Relaxed structures from a DFT study of these cases:
- a 2-atom W cluster on bare θ-TaN(0001), ending in Ta
- a single W adatom on bare θ-TaN(0001), ending in Ta
- a 3-atom W cluster on bare θ-TaN(0001), ending in Ta
- a 4-atom W cluster on bare θ-TaN(0001), ending in Ta
- a 5-atom W cluster on bare θ-TaN(0001), ending in Ta
- a 6-atom W cluster on bare θ-TaN(0001), ending in Ta

They can include metastable forms and reference structures, such as a clean host or a free molecule. Learned potentials proposed many of the starting structures, and made any amorphous part.

A slab (N36Ta48W), relaxed in PBEsol with the first 36 atoms held:
85
Lattice="10.1499 0 0 -5.0749 8.79 0 0 0 27.1" pbc="T T F"
Ta 0 0 2
Ta 5.075 0 2
Ta 2.537 1.465 2
Ta 7.612 1.465 2
Ta 0 2.93 2
Ta 5.075 2.93 2
Ta -2.538 4.395 2
Ta 2.537 4.395 2
Ta 0 5.86 2
Ta 5.075 5.86 2
Ta -2.538 7.325 2
Ta 2.537 7.325 2
N 3.383 0 3.44
N 8.458 0 3.44
N 0.846 1.465 3.44
N 5.921 1.465 3.44
N -1.692 2.93 3.44
N 3.383 2.93 3.44
N 0.846 4.395 3.44
N 5.921 4.395 3.44
N -1.692 5.86 3.44
N 3.383 5.86 3.44
N -4.229 7.325 3.44
N 0.846 7.325 3.44
Ta 0 0 4.88
Ta 5.075 0 4.88
Ta 2.537 1.465 4.88
Ta 7.612 1.465 4.88
Ta 0 2.93 4.88
Ta 5.075 2.93 4.88
Ta -2.538 4.395 4.88
Ta 2.537 4.395 4.88
Ta 0 5.86 4.88
Ta 5.075 5.86 4.88
Ta -2.538 7.325 4.88
Ta 2.537 7.325 4.88
N 8.458 0 6.319
N 0.847 1.467 6.315
N 5.923 1.464 6.317
N 3.382 2.932 6.317
N 8.457 2.928 6.317
N 0.848 4.396 6.317
N 5.922 4.393 6.315
N -1.694 5.862 6.317
N 3.383 5.861 6.319
N -4.23 7.325 6.319
N 0.843 7.325 6.315
N -1.693 8.788 6.317
Ta 0.003 0.006 7.754
Ta 5.071 0.001 7.755
Ta 2.54 1.468 7.755
Ta 7.615 1.46 7.763
Ta 0.001 2.934 7.755
Ta 5.076 2.927 7.755
Ta -2.535 4.392 7.755
Ta 2.54 4.4 7.763
Ta -0.004 5.86 7.755
Ta 5.078 5.854 7.754
Ta -2.543 7.325 7.763
Ta 2.531 7.325 7.754
N 0.871 1.509 9.14
N 5.945 4.353 9.14
N 0.796 7.325 9.14
N 3.384 0.001 9.169
N 8.457 0.002 9.174
N 5.919 1.465 9.17
N -1.691 2.932 9.169
N 3.384 2.928 9.169
N 0.844 4.395 9.169
N -1.691 5.859 9.17
N 3.382 5.859 9.174
N -4.228 7.325 9.174
Ta 0.014 0.024 10.602
Ta 2.536 1.47 10.619
Ta 7.604 1.481 10.644
Ta 0.005 2.932 10.619
Ta 5.08 2.929 10.619
Ta 2.528 4.379 10.643
Ta 7.611 4.391 10.618
Ta 5.089 5.836 10.602
Ta -0.004 5.863 10.618
Ta -2.52 7.325 10.644
Ta 2.51 7.325 10.602
Ta -0.003 8.787 10.618
W 4.228 7.326 12.498

A slab (N36Ta48W, net moment 5.4 μB), relaxed in r2SCAN+rVV10 with the first 36 atoms held:
85
Lattice="10.1499 0 0 -5.0749 8.79 0 0 0 27.1" pbc="T T F"
Ta 0 0 2
Ta 5.075 0 2
Ta 2.537 1.465 2
Ta 7.612 1.465 2
Ta 0 2.93 2
Ta 5.075 2.93 2
Ta -2.538 4.395 2
Ta 2.537 4.395 2
Ta 0 5.86 2
Ta 5.075 5.86 2
Ta -2.538 7.325 2
Ta 2.537 7.325 2
N 3.383 0 3.44
N 8.458 0 3.44
N 0.846 1.465 3.44
N 5.921 1.465 3.44
N -1.692 2.93 3.44
N 3.383 2.93 3.44
N 0.846 4.395 3.44
N 5.921 4.395 3.44
N -1.692 5.86 3.44
N 3.383 5.86 3.44
N -4.229 7.325 3.44
N 0.846 7.325 3.44
Ta 0 0 4.88
Ta 5.075 0 4.88
Ta 2.537 1.465 4.88
Ta 7.612 1.465 4.88
Ta 0 2.93 4.88
Ta 5.075 2.93 4.88
Ta -2.538 4.395 4.88
Ta 2.537 4.395 4.88
Ta 0 5.86 4.88
Ta 5.075 5.86 4.88
Ta -2.538 7.325 4.88
Ta 2.537 7.325 4.88
N 8.458 0 6.324
N 0.847 1.467 6.32
N 5.922 1.464 6.323
N 3.383 2.932 6.323
N 8.458 2.928 6.323
N 0.847 4.396 6.323
N 5.922 4.393 6.321
N -1.693 5.861 6.323
N 3.383 5.86 6.324
N -4.23 7.325 6.324
N 0.843 7.325 6.32
N -1.693 8.789 6.323
Ta 0.003 0.005 7.764
Ta 5.071 0 7.767
Ta 2.539 1.468 7.767
Ta 7.615 1.46 7.775
Ta 0.002 2.934 7.767
Ta 5.076 2.926 7.767
Ta -2.535 4.392 7.767
Ta 2.54 4.4 7.775
Ta -0.004 5.86 7.767
Ta 5.077 5.855 7.764
Ta -2.544 7.325 7.775
Ta 2.531 7.325 7.764
N 3.383 0.002 9.187
N 8.458 0 9.19
N 0.869 1.505 9.155
N 5.919 1.464 9.187
N -1.69 2.931 9.187
N 3.385 2.929 9.187
N 0.844 4.396 9.187
N 5.944 4.355 9.155
N -1.692 5.858 9.187
N 3.383 5.86 9.19
N -4.23 7.325 9.19
N 0.799 7.325 9.155
Ta 0.015 0.026 10.627
Ta 2.534 1.474 10.649
Ta 0.009 2.931 10.649
Ta 5.084 2.929 10.649
Ta 7.608 4.386 10.649
Ta 5.09 5.834 10.627
Ta -0.006 5.867 10.649
Ta 2.507 7.325 10.627
Ta -0.006 8.783 10.649
Ta 7.604 1.48 10.673
Ta 2.528 4.38 10.673
Ta -2.52 7.325 10.673
W 4.229 7.325 12.529

A slab (N36Ta48W), relaxed in RPBE with the first 36 atoms held:
85
Lattice="10.1499 0 0 -5.0749 8.79 0 0 0 27.1" pbc="T T F"
Ta 0 0 2
Ta 5.075 0 2
Ta 2.537 1.465 2
Ta 7.612 1.465 2
Ta 0 2.93 2
Ta 5.075 2.93 2
Ta -2.538 4.395 2
Ta 2.537 4.395 2
Ta 0 5.86 2
Ta 5.075 5.86 2
Ta -2.538 7.325 2
Ta 2.537 7.325 2
N 3.383 0 3.44
N 8.458 0 3.44
N 0.846 1.465 3.44
N 5.921 1.465 3.44
N -1.692 2.93 3.44
N 3.383 2.93 3.44
N 0.846 4.395 3.44
N 5.921 4.395 3.44
N -1.692 5.86 3.44
N 3.383 5.86 3.44
N -4.229 7.325 3.44
N 0.846 7.325 3.44
Ta 0 0 4.88
Ta 5.075 0 4.88
Ta 2.537 1.465 4.88
Ta 7.612 1.465 4.88
Ta 0 2.93 4.88
Ta 5.075 2.93 4.88
Ta -2.538 4.395 4.88
Ta 2.537 4.395 4.88
Ta 0 5.86 4.88
Ta 5.075 5.86 4.88
Ta -2.538 7.325 4.88
Ta 2.537 7.325 4.88
N 8.458 0 6.347
N 0.846 1.467 6.343
N 5.923 1.465 6.345
N 3.382 2.932 6.345
N 8.457 2.928 6.345
N 0.847 4.395 6.345
N 5.921 4.393 6.343
N -1.693 5.862 6.345
N 3.383 5.86 6.347
N -4.23 7.325 6.347
N 0.844 7.325 6.343
N -1.693 8.789 6.345
Ta 0.002 0.004 7.81
Ta 5.072 0 7.81
Ta 2.539 1.468 7.81
Ta 7.615 1.46 7.818
Ta 0.001 2.933 7.81
Ta 5.076 2.927 7.81
Ta -2.536 4.393 7.81
Ta 2.54 4.4 7.818
Ta -0.003 5.86 7.81
Ta 5.077 5.856 7.81
Ta -2.543 7.325 7.818
Ta 2.532 7.325 7.81
N 0.868 1.504 9.223
N 5.943 4.356 9.223
N 0.801 7.325 9.223
N 3.384 0.001 9.253
N 8.457 0.001 9.258
N 5.919 1.465 9.253
N -1.691 2.931 9.253
N 3.384 2.929 9.253
N 0.844 4.395 9.253
N -1.691 5.859 9.253
N 3.382 5.859 9.258
N -4.228 7.325 9.258
Ta 0.015 0.026 10.718
Ta 2.536 1.47 10.732
Ta 0.004 2.931 10.732
Ta 5.079 2.929 10.732
Ta 7.611 4.39 10.732
Ta 5.089 5.835 10.719
Ta -0.004 5.864 10.732
Ta 2.508 7.325 10.718
Ta -0.004 8.787 10.732
Ta 7.603 1.481 10.758
Ta 2.528 4.378 10.757
Ta -2.519 7.325 10.758
W 4.229 7.326 12.655

A slab (N36Ta48W2), relaxed in PBEsol with the first 36 atoms held:
86
Lattice="10.1499 0 0 -5.0749 8.79 0 0 0 27.1" pbc="T T F"
Ta 0 0 2
Ta 5.075 0 2
Ta 2.537 1.465 2
Ta 7.612 1.465 2
Ta 0 2.93 2
Ta 5.075 2.93 2
Ta -2.538 4.395 2
Ta 2.537 4.395 2
Ta 0 5.86 2
Ta 5.075 5.86 2
Ta -2.538 7.325 2
Ta 2.537 7.325 2
N 3.383 0 3.44
N 8.458 0 3.44
N 0.846 1.465 3.44
N 5.921 1.465 3.44
N -1.692 2.93 3.44
N 3.383 2.93 3.44
N 0.846 4.395 3.44
N 5.921 4.395 3.44
N -1.692 5.86 3.44
N 3.383 5.86 3.44
N -4.229 7.325 3.44
N 0.846 7.325 3.44
Ta 0 0 4.88
Ta 5.075 0 4.88
Ta 2.537 1.465 4.88
Ta 7.612 1.465 4.88
Ta 0 2.93 4.88
Ta 5.075 2.93 4.88
Ta -2.538 4.395 4.88
Ta 2.537 4.395 4.88
Ta 0 5.86 4.88
Ta 5.075 5.86 4.88
Ta -2.538 7.325 4.88
Ta 2.537 7.325 4.88
N 3.383 -0.001 6.316
N 8.46 0.001 6.318
N 0.847 1.464 6.316
N 5.92 1.466 6.317
N 3.385 2.929 6.316
N 8.456 2.931 6.319
N 0.846 4.395 6.312
N 5.921 4.397 6.319
N -1.695 5.859 6.318
N 3.386 5.86 6.315
N -4.229 7.325 6.318
N 0.844 7.325 6.314
Ta 2.536 7.323 7.748
Ta 5.072 0.001 7.756
Ta 2.537 1.464 7.757
Ta 7.61 1.465 7.756
Ta 0.002 2.934 7.75
Ta 5.074 2.932 7.758
Ta 2.54 4.396 7.751
Ta 7.61 4.393 7.767
Ta -0.003 5.861 7.751
Ta 5.077 5.86 7.764
Ta -2.541 7.324 7.761
Ta -5.07 8.789 7.757
N 0.86 4.422 9.142
N 3.389 0 9.177
N 0.866 1.482 9.152
N 5.888 1.468 9.163
N 3.387 2.929 9.164
N 8.451 2.933 9.179
N 5.916 4.401 9.189
N 3.394 5.838 9.158
N -1.696 5.859 9.168
N -4.224 7.314 9.174
N 0.81 7.323 9.152
N 3.39 8.779 9.161
Ta -0.001 0.009 10.648
Ta 7.58 1.434 10.632
Ta 2.573 1.469 10.626
Ta 0.025 2.941 10.591
Ta 5.071 2.938 10.624
Ta 2.547 4.376 10.612
Ta -0.024 5.836 10.614
Ta 5.053 5.87 10.648
Ta -2.521 7.308 10.628
Ta 2.506 7.32 10.594
Ta -0.01 8.769 10.627
Ta 7.602 4.402 10.654
W -1.087 1.897 12.68
W 3.571 8.399 12.674

A slab (N36Ta48W2, net moment 4.4 μB), relaxed in r2SCAN+rVV10 with the first 36 atoms held:
86
Lattice="10.1499 0 0 -5.0749 8.79 0 0 0 27.1" pbc="T T F"
Ta 0 0 2
Ta 5.075 0 2
Ta 2.537 1.465 2
Ta 7.612 1.465 2
Ta 0 2.93 2
Ta 5.075 2.93 2
Ta -2.538 4.395 2
Ta 2.537 4.395 2
Ta 0 5.86 2
Ta 5.075 5.86 2
Ta -2.538 7.325 2
Ta 2.537 7.325 2
N 3.383 0 3.44
N 8.458 0 3.44
N 0.846 1.465 3.44
N 5.921 1.465 3.44
N -1.692 2.93 3.44
N 3.383 2.93 3.44
N 0.846 4.395 3.44
N 5.921 4.395 3.44
N -1.692 5.86 3.44
N 3.383 5.86 3.44
N -4.229 7.325 3.44
N 0.846 7.325 3.44
Ta 0 0 4.88
Ta 5.075 0 4.88
Ta 2.537 1.465 4.88
Ta 7.612 1.465 4.88
Ta 0 2.93 4.88
Ta 5.075 2.93 4.88
Ta -2.538 4.395 4.88
Ta 2.537 4.395 4.88
Ta 0 5.86 4.88
Ta 5.075 5.86 4.88
Ta -2.538 7.325 4.88
Ta 2.537 7.325 4.88
N 3.383 -0.001 6.321
N 8.459 0.001 6.322
N 0.847 1.464 6.32
N 5.92 1.466 6.322
N 3.384 2.929 6.322
N 8.456 2.93 6.324
N 0.846 4.396 6.317
N 5.921 4.397 6.324
N -1.695 5.859 6.323
N 3.386 5.86 6.32
N -4.229 7.324 6.323
N 0.844 7.325 6.319
Ta 0.005 -0.001 7.768
Ta 5.072 0.002 7.767
Ta 2.537 1.465 7.769
Ta 7.61 1.465 7.768
Ta 0.001 2.933 7.761
Ta 5.074 2.932 7.77
Ta 2.54 4.397 7.763
Ta 7.61 4.393 7.778
Ta -0.003 5.861 7.763
Ta 5.077 5.86 7.776
Ta -2.541 7.324 7.772
Ta 2.537 7.323 7.76
N 3.39 -0.001 9.194
N 0.865 1.483 9.168
N 5.889 1.468 9.177
N 3.386 2.929 9.183
N 8.451 2.933 9.195
N 0.858 4.42 9.158
N 5.916 4.4 9.205
N 3.394 5.839 9.175
N -1.696 5.858 9.186
N -4.223 7.312 9.189
N 0.812 7.324 9.168
N 3.389 8.782 9.18
Ta 0.024 2.942 10.616
Ta 2.544 4.374 10.644
Ta -0.022 5.837 10.646
Ta 2.504 7.319 10.619
Ta 0.003 0.004 10.67
Ta 7.577 1.437 10.662
Ta 2.574 1.469 10.656
Ta 5.071 2.937 10.654
Ta 7.599 4.404 10.68
Ta 5.052 5.868 10.676
Ta -2.518 7.309 10.658
Ta -0.009 8.77 10.655
W -1.076 1.879 12.708
W 3.596 8.375 12.703

A slab (N36Ta48W2), relaxed in RPBE with the first 36 atoms held:
86
Lattice="10.1499 0 0 -5.0749 8.79 0 0 0 27.1" pbc="T T F"
Ta 0 0 2
Ta 5.075 0 2
Ta 2.537 1.465 2
Ta 7.612 1.465 2
Ta 0 2.93 2
Ta 5.075 2.93 2
Ta -2.538 4.395 2
Ta 2.537 4.395 2
Ta 0 5.86 2
Ta 5.075 5.86 2
Ta -2.538 7.325 2
Ta 2.537 7.325 2
N 3.383 0 3.44
N 8.458 0 3.44
N 0.846 1.465 3.44
N 5.921 1.465 3.44
N -1.692 2.93 3.44
N 3.383 2.93 3.44
N 0.846 4.395 3.44
N 5.921 4.395 3.44
N -1.692 5.86 3.44
N 3.383 5.86 3.44
N -4.229 7.325 3.44
N 0.846 7.325 3.44
Ta 0 0 4.88
Ta 5.075 0 4.88
Ta 2.537 1.465 4.88
Ta 7.612 1.465 4.88
Ta 0 2.93 4.88
Ta 5.075 2.93 4.88
Ta -2.538 4.395 4.88
Ta 2.537 4.395 4.88
Ta 0 5.86 4.88
Ta 5.075 5.86 4.88
Ta -2.538 7.325 4.88
Ta 2.537 7.325 4.88
N 3.383 -0.001 6.344
N 8.459 0.001 6.346
N 0.847 1.464 6.343
N 5.921 1.466 6.345
N 3.385 2.929 6.344
N 8.456 2.93 6.346
N 0.846 4.395 6.339
N 5.921 4.397 6.346
N -1.695 5.859 6.346
N 3.385 5.86 6.343
N -4.229 7.325 6.346
N 0.844 7.325 6.342
Ta 0.004 -0.001 7.814
Ta 5.073 0.001 7.811
Ta 2.537 1.464 7.811
Ta 7.611 1.465 7.814
Ta 0.001 2.933 7.805
Ta 5.075 2.932 7.813
Ta 2.54 4.397 7.805
Ta 7.61 4.393 7.822
Ta -0.003 5.861 7.805
Ta 5.076 5.86 7.819
Ta -2.541 7.324 7.816
Ta 2.537 7.323 7.804
N 0.865 1.48 9.234
N 5.892 1.468 9.246
N 3.386 2.929 9.248
N 0.858 4.419 9.224
N 3.392 5.84 9.24
N 0.813 7.323 9.234
N 3.389 8.781 9.25
N 3.388 -0.001 9.261
N 8.45 2.933 9.263
N 5.917 4.4 9.273
N -1.697 5.859 9.253
N -4.224 7.316 9.258
Ta 2.572 1.468 10.738
Ta 0.025 2.94 10.703
Ta 5.071 2.938 10.736
Ta 2.546 4.376 10.724
Ta -0.022 5.837 10.727
Ta -2.522 7.309 10.741
Ta 2.505 7.319 10.708
Ta -0.01 8.77 10.737
Ta 0.001 0.008 10.769
Ta 7.58 1.438 10.756
Ta 7.6 4.404 10.767
Ta 5.054 5.869 10.759
W -1.089 1.909 12.846
W 3.58 8.381 12.839

A slab (N36Ta48W3), relaxed in PBEsol with the first 36 atoms held:
87
Lattice="10.1499 0 0 -5.0749 8.79 0 0 0 27.1" pbc="T T F"
Ta 0 0 2
Ta 5.075 0 2
Ta 2.537 1.465 2
Ta 7.612 1.465 2
Ta 0 2.93 2
Ta 5.075 2.93 2
Ta -2.538 4.395 2
Ta 2.537 4.395 2
Ta 0 5.86 2
Ta 5.075 5.86 2
Ta -2.538 7.325 2
Ta 2.537 7.325 2
N 3.383 0 3.44
N 8.458 0 3.44
N 0.846 1.465 3.44
N 5.921 1.465 3.44
N -1.692 2.93 3.44
N 3.383 2.93 3.44
N 0.846 4.395 3.44
N 5.921 4.395 3.44
N -1.692 5.86 3.44
N 3.383 5.86 3.44
N -4.229 7.325 3.44
N 0.846 7.325 3.44
Ta 0 0 4.88
Ta 5.075 0 4.88
Ta 2.537 1.465 4.88
Ta 7.612 1.465 4.88
Ta 0 2.93 4.88
Ta 5.075 2.93 4.88
Ta -2.538 4.395 4.88
Ta 2.537 4.395 4.88
Ta 0 5.86 4.88
Ta 5.075 5.86 4.88
Ta -2.538 7.325 4.88
Ta 2.537 7.325 4.88
N 3.381 0.002 6.32
N 8.461 0.002 6.316
N 0.846 1.467 6.321
N 5.921 1.466 6.315
N -1.69 2.928 6.319
N 3.38 2.929 6.319
N 0.846 4.389 6.315
N 5.918 4.394 6.316
N -1.696 5.86 6.313
N 3.384 5.858 6.315
N -4.229 7.326 6.315
N 0.849 7.329 6.311
Ta 0.003 5.861 7.731
Ta 2.545 7.328 7.747
Ta 0.002 0.002 7.76
Ta 5.075 0.007 7.752
Ta 2.535 1.464 7.77
Ta 7.615 1.468 7.761
Ta 0.002 2.927 7.77
Ta 5.072 2.93 7.756
Ta 2.535 4.391 7.762
Ta 7.607 4.391 7.753
Ta 5.073 5.86 7.755
Ta -2.542 7.324 7.757
N -1.703 5.847 9.139
N 0.871 7.358 9.126
N 3.379 0.004 9.184
N 8.478 0.022 9.16
N 0.846 1.464 9.19
N 5.928 1.483 9.162
N 3.377 2.932 9.184
N 8.457 2.913 9.179
N 0.849 4.381 9.164
N 5.894 4.39 9.156
N 3.398 5.838 9.165
N 5.902 7.325 9.162
Ta 0.02 5.883 10.548
Ta 5.102 0.009 10.635
Ta 7.627 1.44 10.639
Ta 2.524 1.467 10.65
Ta 5.054 2.919 10.62
Ta 2.556 4.399 10.638
Ta 7.576 4.373 10.619
Ta 5.079 5.83 10.623
Ta -2.546 7.274 10.646
Ta 2.559 7.342 10.607
Ta -5.042 8.783 10.628
Ta -0.021 2.945 10.665
W -1.073 5.291 12.649
W 1.039 7.025 12.745
W -1.174 7.891 12.762

A slab (N36Ta48W3), relaxed in PBEsol with the first 36 atoms held:
87
Lattice="10.1499 0 0 -5.0749 8.79 0 0 0 27.1" pbc="T T F"
Ta 0 0 2
Ta 5.075 0 2
Ta 2.537 1.465 2
Ta 7.612 1.465 2
Ta 0 2.93 2
Ta 5.075 2.93 2
Ta -2.538 4.395 2
Ta 2.537 4.395 2
Ta 0 5.86 2
Ta 5.075 5.86 2
Ta -2.538 7.325 2
Ta 2.537 7.325 2
N 3.383 0 3.44
N 8.458 0 3.44
N 0.846 1.465 3.44
N 5.921 1.465 3.44
N -1.692 2.93 3.44
N 3.383 2.93 3.44
N 0.846 4.395 3.44
N 5.921 4.395 3.44
N -1.692 5.86 3.44
N 3.383 5.86 3.44
N -4.229 7.325 3.44
N 0.846 7.325 3.44
Ta 0 0 4.88
Ta 5.075 0 4.88
Ta 2.537 1.465 4.88
Ta 7.612 1.465 4.88
Ta 0 2.93 4.88
Ta 5.075 2.93 4.88
Ta -2.538 4.395 4.88
Ta 2.537 4.395 4.88
Ta 0 5.86 4.88
Ta 5.075 5.86 4.88
Ta -2.538 7.325 4.88
Ta 2.537 7.325 4.88
N 3.385 0.001 6.319
N 8.453 0.002 6.315
N 0.847 1.469 6.313
N 5.922 1.464 6.321
N 3.384 2.929 6.315
N 8.456 2.929 6.318
N 0.845 4.398 6.315
N 5.921 4.391 6.316
N -1.692 5.859 6.315
N 3.381 5.861 6.315
N 0.847 7.328 6.319
N 5.922 7.32 6.312
Ta 5.073 5.852 7.748
Ta 5.074 8.787 7.732
Ta 5.075 0.002 7.769
Ta 2.538 1.469 7.757
Ta 7.608 1.465 7.77
Ta -0.001 2.936 7.753
Ta 5.075 2.928 7.759
Ta -2.536 4.392 7.761
Ta 2.538 4.397 7.754
Ta 0.001 5.863 7.756
Ta -2.532 7.321 7.752
Ta 2.535 7.329 7.762
N 0.839 1.48 9.139
N 5.936 7.288 9.127
N 3.388 0.001 9.183
N 8.444 0.004 9.164
N 5.92 1.465 9.189
N 3.393 2.946 9.161
N 8.443 2.939 9.179
N 0.856 4.42 9.156
N 5.929 4.367 9.161
N -1.679 5.845 9.163
N 3.357 5.859 9.166
N 0.851 7.328 9.184
Ta 5.083 0.011 10.649
Ta 2.496 1.498 10.644
Ta 5.052 2.904 10.627
Ta 0 2.971 10.619
Ta 2.51 4.407 10.623
Ta 7.583 4.395 10.64
Ta 5.08 5.834 10.61
Ta 0.001 5.883 10.62
Ta -2.543 7.299 10.634
Ta 2.532 7.306 10.637
Ta 5.085 8.762 10.552
Ta 7.635 1.476 10.663
W 0.067 1.221 12.652
W 5.578 7.308 12.745
W 2.363 0.006 12.758

A slab (N36Ta48W3, net moment 4 μB), relaxed in r2SCAN+rVV10 with the first 36 atoms held:
87
Lattice="10.1499 0 0 -5.0749 8.79 0 0 0 27.1" pbc="T T F"
Ta 0 0 2
Ta 5.075 0 2
Ta 2.537 1.465 2
Ta 7.612 1.465 2
Ta 0 2.93 2
Ta 5.075 2.93 2
Ta -2.538 4.395 2
Ta 2.537 4.395 2
Ta 0 5.86 2
Ta 5.075 5.86 2
Ta -2.538 7.325 2
Ta 2.537 7.325 2
N 3.383 0 3.44
N 8.458 0 3.44
N 0.846 1.465 3.44
N 5.921 1.465 3.44
N -1.692 2.93 3.44
N 3.383 2.93 3.44
N 0.846 4.395 3.44
N 5.921 4.395 3.44
N -1.692 5.86 3.44
N 3.383 5.86 3.44
N -4.229 7.325 3.44
N 0.846 7.325 3.44
Ta 0 0 4.88
Ta 5.075 0 4.88
Ta 2.537 1.465 4.88
Ta 7.612 1.465 4.88
Ta 0 2.93 4.88
Ta 5.075 2.93 4.88
Ta -2.538 4.395 4.88
Ta 2.537 4.395 4.88
Ta 0 5.86 4.88
Ta 5.075 5.86 4.88
Ta -2.538 7.325 4.88
Ta 2.537 7.325 4.88
N 3.381 0.002 6.326
N 8.461 0.003 6.322
N 0.846 1.467 6.327
N 5.921 1.466 6.322
N -1.69 2.928 6.325
N 3.381 2.93 6.325
N 0.847 4.389 6.321
N 5.918 4.393 6.321
N -1.696 5.859 6.319
N 3.384 5.858 6.321
N -4.228 7.326 6.321
N 0.848 7.329 6.317
Ta 0.002 5.861 7.744
Ta 0.002 0.002 7.77
Ta 5.075 0.007 7.764
Ta 2.536 1.465 7.78
Ta 7.614 1.467 7.773
Ta 0.001 2.927 7.781
Ta 5.071 2.93 7.768
Ta 2.535 4.392 7.773
Ta 7.608 4.392 7.764
Ta 5.073 5.86 7.765
Ta -2.541 7.324 7.77
Ta 2.545 7.328 7.758
N 0.869 7.357 9.143
N 3.379 0.004 9.202
N 8.477 0.021 9.177
N 0.848 1.463 9.204
N 5.927 1.483 9.182
N 3.377 2.933 9.202
N 8.457 2.914 9.198
N 0.849 4.38 9.182
N 5.894 4.391 9.171
N -1.703 5.849 9.158
N 3.397 5.839 9.183
N 5.903 7.325 9.179
Ta 7.569 4.366 10.644
Ta 5.083 5.831 10.65
Ta 0.022 5.881 10.576
Ta 2.562 7.341 10.631
Ta 5.1 0.008 10.665
Ta 7.624 1.435 10.671
Ta 2.519 1.473 10.675
Ta -0.021 2.937 10.695
Ta 5.053 2.922 10.653
Ta 2.561 4.399 10.668
Ta -2.546 7.278 10.673
Ta -5.04 8.783 10.657
W -1.029 5.228 12.667
W 1.063 7.015 12.774
W -1.149 7.869 12.794

A slab (N36Ta48W3), relaxed in RPBE with the first 36 atoms held:
87
Lattice="10.1499 0 0 -5.0749 8.79 0 0 0 27.1" pbc="T T F"
Ta 0 0 2
Ta 5.075 0 2
Ta 2.537 1.465 2
Ta 7.612 1.465 2
Ta 0 2.93 2
Ta 5.075 2.93 2
Ta -2.538 4.395 2
Ta 2.537 4.395 2
Ta 0 5.86 2
Ta 5.075 5.86 2
Ta -2.538 7.325 2
Ta 2.537 7.325 2
N 3.383 0 3.44
N 8.458 0 3.44
N 0.846 1.465 3.44
N 5.921 1.465 3.44
N -1.692 2.93 3.44
N 3.383 2.93 3.44
N 0.846 4.395 3.44
N 5.921 4.395 3.44
N -1.692 5.86 3.44
N 3.383 5.86 3.44
N -4.229 7.325 3.44
N 0.846 7.325 3.44
Ta 0 0 4.88
Ta 5.075 0 4.88
Ta 2.537 1.465 4.88
Ta 7.612 1.465 4.88
Ta 0 2.93 4.88
Ta 5.075 2.93 4.88
Ta -2.538 4.395 4.88
Ta 2.537 4.395 4.88
Ta 0 5.86 4.88
Ta 5.075 5.86 4.88
Ta -2.538 7.325 4.88
Ta 2.537 7.325 4.88
N 3.381 0.002 6.348
N 8.461 0.002 6.345
N 0.846 1.467 6.349
N 5.921 1.465 6.344
N -1.69 2.928 6.347
N 3.381 2.93 6.347
N 0.846 4.39 6.343
N 5.919 4.393 6.344
N -1.695 5.859 6.342
N 3.384 5.858 6.344
N -4.228 7.326 6.344
N 0.848 7.329 6.34
Ta 0.002 0.002 7.815
Ta 5.075 0.006 7.809
Ta 2.535 1.465 7.824
Ta 7.614 1.467 7.816
Ta 0.001 2.927 7.825
Ta 5.072 2.93 7.811
Ta 2.535 4.393 7.816
Ta 7.609 4.392 7.809
Ta 0.002 5.861 7.789
Ta 5.074 5.86 7.809
Ta -2.541 7.325 7.814
Ta 2.545 7.327 7.803
N 8.476 0.018 9.245
N 5.926 1.48 9.247
N 0.847 4.384 9.249
N 5.898 4.39 9.241
N -1.701 5.847 9.227
N 3.398 5.84 9.25
N 5.906 7.325 9.246
N 0.869 7.355 9.213
N 3.378 0.005 9.269
N 0.846 1.465 9.273
N 3.377 2.934 9.268
N 8.455 2.913 9.264
Ta 5.056 2.922 10.733
Ta 2.557 4.398 10.748
Ta 7.577 4.37 10.735
Ta 5.08 5.833 10.734
Ta 0.019 5.882 10.666
Ta 2.557 7.339 10.723
Ta -5.044 8.783 10.741
Ta 5.096 0.012 10.753
Ta 7.624 1.439 10.754
Ta 2.519 1.474 10.76
Ta -0.02 2.942 10.779
Ta -2.547 7.282 10.761
W -1.046 5.288 12.816
W 1.042 7.048 12.926
W -1.189 7.925 12.934
